Relaxed crystal structures

ThPdPtGe2 (P4/nmm), relaxed in PBE:
{"group": "P4/nmm", "origin": 2, "cell": {"a": 4.361, "c": 10.166}, "sites": [["Th", "2c", 0.25, 0.25, 0.2476], ["Pd", "2a", 0.75, 0.25, 0], ["Pt", "2c", 0.25, 0.25, 0.6252], ["Ge", "2b", 0.75, 0.25, 0.5], ["Ge", "2c", 0.25, 0.25, 0.8688]]}

LuIr2Ge2 (P4/nmm), relaxed in PBE:
{"group": "P4/nmm", "origin": 2, "cell": {"a": 4.16, "c": 10.292}, "sites": [["Lu", "2c", 0.25, 0.25, 0.2467], ["Ir", "2a", 0.75, 0.25, 0], ["Ir", "2c", 0.25, 0.25, 0.6331], ["Ge", "2b", 0.75, 0.25, 0.5], ["Ge", "2c", 0.25, 0.25, 0.8668]]}
